Relaxed structures: R-3m RbLuS2(0001) on I-42d CuGaSe2(101)

8 cells of RbLuS2(0001) on 3 of CuGaSe2(101), with [1-100] along [11-1]; the film is strained by −0.6% and −3.2% in the plane and +1.6% along its normal. The learned potential PET-MAD placed the film on the substrate, for up to three pairs of terminations. DFT then relaxed up to 6 Å on each side of the interface, with the rest of the substrate held and the rest of the film rigid, and the same atoms of each slab alone.

The interface (30 Cu, 30 Ga, 24 Lu, 24 Rb, 48 S and 60 Se atoms), relaxed in r2SCAN+rVV10:
216
Lattice="-2.7971 6.1885 0 -13.9858 -6.1885 0 0 0 64" pbc="T T F"
Se -15.368 -0.883 7.742
Se -9.774 -0.883 7.742
Se -4.179 -0.883 7.742
Se -12.672 -3.274 8.753
Se -9.874 2.914 8.753
Se -4.28 2.914 8.753
Ga -14.379 0.838 8.93
Ga -8.784 0.838 8.93
Ga -3.19 0.838 8.93
Ga -11.201 -1.532 9.527
Ga -5.606 -1.532 9.527
Ga -2.809 4.657 9.527
Se -12.502 0.423 10.306
Se -6.907 0.423 10.306
Se -1.313 0.423 10.306
Cu -13.873 -3.852 10.746
Cu -11.076 2.336 10.746
Cu -5.482 2.336 10.746
Se -15.382 -2.083 11.443
Se -9.787 -2.083 11.443
Se -6.99 4.105 11.443
Cu -14.018 -0.21 12.059
Cu -8.424 -0.21 12.059
Cu -2.829 -0.21 12.059
Se -12.592 -4.522 12.677
Se -9.795 1.666 12.677
Se -4.201 1.666 12.677
Ga -11.189 -2.662 13.318
Ga -8.392 3.527 13.318
Ga -2.797 3.527 13.318
Se -12.609 -0.798 13.942
Se -7.015 -0.798 13.942
Se -4.217 5.39 13.942
Ga -13.986 -5.124 14.566
Ga -11.189 1.065 14.566
Ga -5.594 1.065 14.566
Se -9.79 -3.251 15.209
Se -6.993 2.938 15.209
Se -1.399 2.938 15.209
Cu -13.986 -1.397 15.813
Cu -8.392 -1.397 15.813
Cu -5.594 4.791 15.813
Se -15.363 0.466 16.437
Se -9.768 0.466 16.437
Se -4.174 0.466 16.437
Cu -11.189 -3.859 17.061
Cu -8.392 2.329 17.061
Cu -2.797 2.329 17.061
Se -12.587 -2.006 17.666
Se -6.993 -2.006 17.666
Se -4.196 4.183 17.666
Ga -11.189 -0.133 18.309
Ga -5.594 -0.133 18.309
Ga -2.797 6.055 18.309
Se -12.609 1.73 18.932
Se -7.014 1.73 18.932
Se -1.42 1.73 18.932
Ga -13.986 -2.595 19.556
Ga -8.392 -2.595 19.556
Ga -5.594 3.593 19.556
Se -15.384 -0.722 20.199
Se -9.79 -0.722 20.199
Se -4.196 -0.722 20.199
Cu -13.986 1.131 20.804
Cu -8.392 1.131 20.804
Cu -2.797 1.131 20.804
Se -12.566 -3.194 21.427
Se -9.768 2.994 21.427
Se -4.174 2.994 21.427
Cu -11.189 -1.331 22.051
Cu -5.594 -1.331 22.051
Cu -2.797 4.858 22.051
Se -12.587 0.523 22.656
Se -6.993 0.523 22.656
Se -1.399 0.523 22.656
Ga -13.986 -3.793 23.299
Ga -11.189 2.396 23.299
Ga -5.594 2.396 23.299
Se -15.406 -1.93 23.923
Se -9.812 -1.93 23.923
Se -7.014 4.259 23.923
Ga -13.986 -0.066 24.546
Ga -8.392 -0.066 24.546
Ga -2.797 -0.066 24.546
Se -12.587 -4.382 25.189
Se -9.79 1.806 25.189
Se -4.196 1.806 25.189
Cu -11.189 -2.529 25.794
Cu -8.392 3.66 25.794
Cu -2.797 3.66 25.794
Se -12.566 -0.665 26.418
Se -6.971 -0.665 26.418
Se -4.174 5.523 26.418
Cu -13.991 -4.987 27.034
Cu -11.18 1.187 27.047
Cu -5.58 1.184 27.04
Se -9.807 -3.163 27.645
Se -6.989 3.025 27.636
Se -1.406 3.045 27.647
Ga -14.018 -1.257 28.263
Ga -8.398 -1.297 28.265
Ga -5.59 4.89 28.262
Se -12.624 -5.547 28.925
Se -9.782 0.614 28.913
Se -4.154 0.621 28.889
Ga -11.149 -3.712 29.601
Ga -8.252 2.395 29.623
Ga -2.68 2.445 29.635
Se -6.865 -1.827 30.131
Se -12.53 -1.742 30.163
Se -4.101 4.407 30.152
Cu -5.862 0.387 30.424
Cu -11.577 0.543 30.398
Cu -0.402 0.544 30.45
Cu -8.501 -3.095 31.032
Cu -5.607 2.942 31.006
Cu -14.079 -3.048 31.175
Se -10.217 -4.339 31.73
Se -7.308 1.668 31.712
Se -1.806 1.842 31.795
Rb -11.376 -0.641 33.711
Rb -15.811 0.236 33.735
Rb -5.573 4.915 33.744
Rb -6.54 -2.795 33.824
S -14.129 -3.944 35.867
S -13.723 -0.096 35.925
S -3.688 0.72 35.894
S -6.867 3.04 35.883
S -3.304 4.581 35.859
S -10.631 -2.434 35.989
S -7.205 -0.813 35.966
S -10.347 1.434 35.957
Lu -15.074 -1.92 37.32
Lu -1.458 0.447 37.331
Lu -4.608 2.756 37.31
Lu -11.936 -4.237 37.365
Lu -8.446 -2.671 37.413
Lu -4.961 -1.085 37.368
Lu -8.103 1.213 37.372
Lu -11.575 -0.38 37.468
S -16.023 0.128 38.824
S -5.876 0.966 38.845
S -2.393 2.485 38.813
S -5.523 4.805 38.823
S -12.893 -2.203 38.867
S -9.356 -0.613 38.9
S -12.527 1.687 38.891
S -9.015 3.261 38.87
Rb -14.152 -4.002 41.218
Rb -10.655 -2.455 41.218
Rb -7.159 -0.908 41.218
Rb -13.802 -0.134 41.218
Rb -3.662 0.639 41.218
Rb -10.305 1.413 41.218
Rb -6.809 2.96 41.218
Rb -3.313 4.507 41.218
S -11.938 -4.253 43.608
S -8.442 -2.705 43.608
S -15.085 -1.932 43.608
S -4.945 -1.158 43.608
S -11.588 -0.385 43.608
S -1.449 0.389 43.608
S -8.092 1.162 43.608
S -4.595 2.709 43.608
Lu -12.87 -2.197 45.08
Lu -9.374 -0.65 45.08
Lu -16.017 0.124 45.08
Lu -5.877 0.897 45.08
Lu -12.521 1.671 45.08
Lu -2.381 2.445 45.08
Lu -9.024 3.218 45.08
Lu -5.528 4.765 45.08
S -14.151 -4.009 46.551
S -10.655 -2.462 46.551
S -7.159 -0.915 46.551
S -13.802 -0.141 46.551
S -3.662 0.632 46.551
S -10.305 1.406 46.551
S -6.809 2.953 46.551
S -3.312 4.5 46.551
Rb -11.937 -4.26 48.939
Rb -8.441 -2.713 48.939
Rb -15.084 -1.939 48.939
Rb -4.944 -1.166 48.939
Rb -11.588 -0.392 48.939
Rb -1.448 0.381 48.939
Rb -8.091 1.155 48.939
Rb -4.595 2.702 48.939
S -12.863 -2.227 51.263
S -9.366 -0.679 51.263
S -16.016 0.108 51.266
S -5.87 0.868 51.263
S -12.52 1.655 51.266
S -2.373 2.415 51.263
S -9.023 3.202 51.266
S -5.527 4.749 51.266
Lu -13.789 -0.181 52.744
Lu -10.293 1.366 52.744
Lu -6.796 2.913 52.744
Lu -3.3 4.46 52.744
Lu -14.15 -4.02 52.763
Lu -10.653 -2.473 52.763
Lu -7.157 -0.925 52.763
Lu -3.661 0.622 52.763
S -11.932 -4.3 54.232
S -8.436 -2.753 54.232
S -15.076 -1.993 54.226
S -4.939 -1.206 54.232
S -11.579 -0.446 54.226
S -1.443 0.341 54.232
S -8.083 1.101 54.226
S -4.587 2.648 54.226
Rb -15.999 0.036 56.323
Rb -12.503 1.583 56.323
Rb -9.007 3.13 56.323
Rb -5.51 4.677 56.323

The strained slab of R-3m RbLuS2(0001) alone (24 Lu, 24 Rb and 48 S atoms), relaxed in r2SCAN+rVV10:
96
Lattice="-2.7971 6.1885 0 -13.9858 -6.1885 0 0 0 35.84" pbc="T T F"
Rb -11.532 -0.522 6.679
Rb -15.913 0.32 6.737
Rb -9.202 3.289 6.736
Rb -5.545 4.856 6.715
S -14.158 -3.918 8.784
S -10.658 -2.421 8.825
S -7.197 -0.838 8.785
S -13.762 -0.081 8.813
S -3.682 0.712 8.765
S -10.351 1.426 8.811
S -6.849 3.014 8.754
S -3.305 4.582 8.754
Lu -15.089 -1.905 10.241
Lu -4.968 -1.096 10.243
Lu -1.472 0.452 10.243
Lu -8.101 1.186 10.241
Lu -4.605 2.74 10.213
Lu -11.949 -4.211 10.262
Lu -8.457 -2.666 10.259
Lu -11.588 -0.374 10.356
S -16.031 0.146 11.716
S -5.887 0.948 11.71
S -2.405 2.488 11.709
S -9.026 3.246 11.715
S -5.537 4.793 11.698
S -12.895 -2.183 11.755
S -9.362 -0.62 11.754
S -12.53 1.701 11.751
Rb -14.159 -4.001 14.096
Rb -10.663 -2.454 14.096
Rb -7.166 -0.906 14.096
Rb -13.81 -0.133 14.096
Rb -3.67 0.641 14.096
Rb -10.313 1.414 14.096
Rb -6.817 2.961 14.096
Rb -3.32 4.508 14.096
S -11.946 -4.251 16.486
S -8.449 -2.704 16.486
S -15.092 -1.93 16.486
S -4.953 -1.157 16.486
S -11.596 -0.383 16.486
S -1.456 0.39 16.486
S -8.1 1.164 16.486
S -4.603 2.711 16.486
Lu -12.878 -2.195 17.957
Lu -9.381 -0.648 17.957
Lu -16.025 0.125 17.957
Lu -5.885 0.899 17.957
Lu -12.528 1.672 17.957
Lu -2.389 2.446 17.957
Lu -9.032 3.219 17.957
Lu -5.535 4.767 17.957
S -14.159 -4.008 19.429
S -10.663 -2.46 19.429
S -7.166 -0.913 19.429
S -13.809 -0.14 19.429
S -3.67 0.634 19.429
S -10.313 1.407 19.429
S -6.817 2.954 19.429
S -3.32 4.502 19.429
Rb -11.945 -4.259 21.817
Rb -8.448 -2.711 21.817
Rb -15.092 -1.938 21.817
Rb -4.952 -1.164 21.817
Rb -11.595 -0.391 21.817
Rb -1.456 0.383 21.817
Rb -8.099 1.156 21.817
Rb -4.602 2.703 21.817
S -12.87 -2.225 24.141
S -9.374 -0.678 24.141
S -16.024 0.11 24.144
S -5.878 0.869 24.141
S -12.527 1.657 24.144
S -2.381 2.416 24.141
S -9.031 3.204 24.144
S -5.535 4.751 24.144
Lu -14.158 -4.018 25.64
Lu -10.661 -2.471 25.64
Lu -7.165 -0.924 25.64
Lu -13.797 -0.18 25.622
Lu -3.668 0.623 25.64
Lu -10.3 1.368 25.622
Lu -6.804 2.915 25.622
Lu -3.307 4.462 25.622
S -11.94 -4.299 27.11
S -8.444 -2.752 27.11
S -15.084 -1.992 27.104
S -4.947 -1.205 27.11
S -11.587 -0.444 27.104
S -1.451 0.342 27.11
S -8.091 1.103 27.104
S -4.594 2.65 27.104
Rb -16.007 0.037 29.201
Rb -12.511 1.584 29.201
Rb -9.014 3.131 29.201
Rb -5.518 4.678 29.201

The interface (30 Cu, 30 Ga, 24 Lu, 24 Rb, 48 S and 60 Se atoms), relaxed in r2SCAN+rVV10:
216
Lattice="-2.7971 6.1885 0 -13.9858 -6.1885 0 0 0 64" pbc="T T F"
Se -12.968 1.667 7.484
Se -7.374 1.667 7.484
Se -1.78 1.667 7.484
Cu -14.066 -5.806 8.175
Cu -11.269 0.382 8.175
Cu -5.675 0.382 8.175
Cu -14.308 -3.24 8.77
Cu -8.714 -3.24 8.77
Cu -5.917 2.949 8.77
Se -15.28 -0.962 9.067
Se -9.686 -0.962 9.067
Se -4.092 -0.962 9.067
Ga -13.901 1.01 9.576
Ga -8.307 1.01 9.576
Ga -2.712 1.01 9.576
Se -12.566 -3.348 10.321
Se -9.768 2.841 10.321
Se -4.174 2.84 10.321
Ga -11.184 -1.436 10.917
Ga -5.59 -1.436 10.917
Ga -2.793 4.752 10.917
Se -12.591 0.419 11.556
Se -6.996 0.419 11.556
Se -1.402 0.419 11.556
Cu -13.991 -3.923 12.159
Cu -11.194 2.265 12.159
Cu -5.6 2.265 12.159
Se -15.363 -2.063 12.783
Se -9.768 -2.063 12.783
Se -6.971 4.126 12.783
Cu -13.986 -0.2 13.407
Cu -8.392 -0.199 13.407
Cu -2.797 -0.199 13.407
Se -12.587 -4.535 14.011
Se -9.79 1.654 14.011
Se -4.196 1.654 14.011
Ga -11.189 -2.662 14.654
Ga -8.392 3.527 14.654
Ga -2.797 3.527 14.654
Se -12.609 -0.798 15.278
Se -7.015 -0.798 15.278
Se -4.217 5.39 15.278
Ga -13.986 -5.124 15.902
Ga -11.189 1.065 15.902
Ga -5.594 1.065 15.902
Se -9.79 -3.251 16.545
Se -6.993 2.938 16.545
Se -1.399 2.938 16.545
Cu -13.986 -1.397 17.149
Cu -8.392 -1.397 17.149
Cu -5.594 4.791 17.149
Se -15.363 0.466 17.773
Se -9.768 0.466 17.773
Se -4.174 0.466 17.773
Cu -11.189 -3.859 18.397
Cu -8.392 2.329 18.397
Cu -2.797 2.329 18.397
Se -12.587 -2.006 19.001
Se -6.993 -2.006 19.001
Se -4.196 4.183 19.001
Ga -11.189 -0.133 19.645
Ga -5.594 -0.133 19.645
Ga -2.797 6.055 19.645
Se -12.609 1.73 20.268
Se -7.014 1.73 20.268
Se -1.42 1.73 20.268
Ga -13.986 -2.595 20.892
Ga -8.392 -2.595 20.892
Ga -5.594 3.593 20.892
Se -15.384 -0.722 21.535
Se -9.79 -0.722 21.535
Se -4.196 -0.722 21.535
Cu -13.986 1.131 22.14
Cu -8.392 1.131 22.14
Cu -2.797 1.131 22.14
Se -12.566 -3.194 22.763
Se -9.768 2.994 22.763
Se -4.174 2.994 22.763
Cu -11.189 -1.331 23.387
Cu -5.594 -1.331 23.387
Cu -2.797 4.858 23.387
Se -12.587 0.523 23.992
Se -6.993 0.523 23.992
Se -1.399 0.523 23.992
Ga -13.986 -3.793 24.635
Ga -11.189 2.396 24.635
Ga -5.594 2.396 24.635
Se -15.406 -1.93 25.259
Se -9.812 -1.93 25.259
Se -7.014 4.259 25.259
Ga -13.986 -0.066 25.882
Ga -8.392 -0.066 25.882
Ga -2.797 -0.066 25.882
Se -12.562 -4.373 26.516
Se -9.765 1.819 26.512
Se -4.185 1.795 26.507
Cu -11.21 -2.488 27.15
Cu -2.818 3.656 27.192
Cu -8.416 3.682 27.306
Se -4.181 5.56 27.748
Se -12.525 -0.573 27.753
Se -6.987 -0.569 27.807
Cu -13.826 -5.098 28.429
Cu -5.371 1.21 28.514
Cu -10.972 1.253 28.529
Se -15.235 -3.198 28.853
Se -9.674 -3.088 28.882
Se -6.816 3.053 28.982
Ga -13.989 -1.22 29.575
Ga -2.797 -1.154 29.678
Ga -8.393 -1.119 29.76
Ga -9.096 2.737 29.812
Ga -3.376 2.658 29.888
Ga -11.558 -3.623 30.166
Se -15.433 0.499 30.424
Se -4.255 0.535 30.523
Se -9.886 0.538 30.551
Se -3.994 4.415 31.32
Se -12.656 -1.987 31.39
Se -7 -1.904 31.482
Rb -15.213 -1.848 33.935
Rb -8.192 1.221 33.94
Rb -11.639 -0.184 34.004
Rb -4.695 2.564 34.037
S -14.246 -3.913 36.157
S -10.736 -2.349 36.153
S -7.238 -0.809 36.175
S -13.891 -0.038 36.157
S -3.736 0.689 36.227
S -10.372 1.525 36.195
S -6.896 3.031 36.19
S -3.408 4.566 36.171
Lu -12.952 -2.102 37.604
Lu -9.454 -0.553 37.629
Lu -16.115 0.238 37.587
Lu -12.619 1.801 37.6
Lu -2.452 2.527 37.636
Lu -9.111 3.346 37.62
Lu -5.609 4.858 37.628
Lu -5.958 0.979 37.654
S -12.028 -4.147 39.094
S -8.531 -2.598 39.111
S -15.17 -1.811 39.101
S -5.025 -1.064 39.131
S -11.686 -0.263 39.099
S -1.519 0.482 39.117
S -8.185 1.278 39.123
S -4.676 2.813 39.129
Rb -14.241 -3.857 41.474
Rb -10.744 -2.309 41.474
Rb -7.248 -0.762 41.474
Rb -13.891 0.011 41.474
Rb -3.751 0.785 41.474
Rb -10.395 1.558 41.474
Rb -6.898 3.106 41.474
Rb -3.402 4.653 41.474
S -12.958 -2.059 43.864
S -9.461 -0.512 43.864
S -16.105 0.262 43.864
S -5.965 1.035 43.864
S -12.608 1.809 43.864
S -2.468 2.582 43.864
S -9.112 3.356 43.864
S -5.615 4.903 43.864
Lu -12.025 -4.115 45.335
Lu -8.529 -2.568 45.335
Lu -15.172 -1.794 45.335
Lu -5.033 -1.02 45.335
Lu -11.676 -0.247 45.335
Lu -1.536 0.527 45.335
Lu -8.179 1.3 45.335
Lu -4.683 2.847 45.335
S -14.241 -3.85 46.807
S -10.744 -2.303 46.807
S -7.248 -0.755 46.807
S -13.891 0.018 46.807
S -3.751 0.792 46.807
S -10.395 1.565 46.807
S -6.898 3.112 46.807
S -3.402 4.659 46.807
Rb -12.959 -2.052 49.195
Rb -9.462 -0.505 49.195
Rb -16.105 0.269 49.195
Rb -5.966 1.043 49.195
Rb -12.609 1.816 49.195
Rb -2.469 2.59 49.195
Rb -9.113 3.363 49.195
Rb -5.616 4.91 49.195
S -12.033 -4.085 51.519
S -8.537 -2.538 51.519
S -15.173 -1.778 51.522
S -5.04 -0.991 51.519
S -11.677 -0.231 51.522
S -1.544 0.556 51.519
S -8.18 1.316 51.522
S -4.684 2.863 51.522
Lu -14.242 -3.839 53.018
Lu -10.746 -2.292 53.018
Lu -7.249 -0.745 53.018
Lu -13.904 0.058 53
Lu -3.753 0.802 53.018
Lu -10.407 1.605 53
Lu -6.911 3.152 53
Lu -3.415 4.699 53
S -13.316 -5.866 54.482
S -9.82 -4.319 54.482
S -6.323 -2.772 54.482
S -12.963 -2.011 54.488
S -2.827 -1.224 54.482
S -9.467 -0.464 54.488
S -5.97 1.083 54.488
S -2.474 2.63 54.488
Rb -15.19 -1.706 56.579
Rb -11.693 -0.159 56.579
Rb -8.197 1.388 56.579
Rb -4.701 2.936 56.579
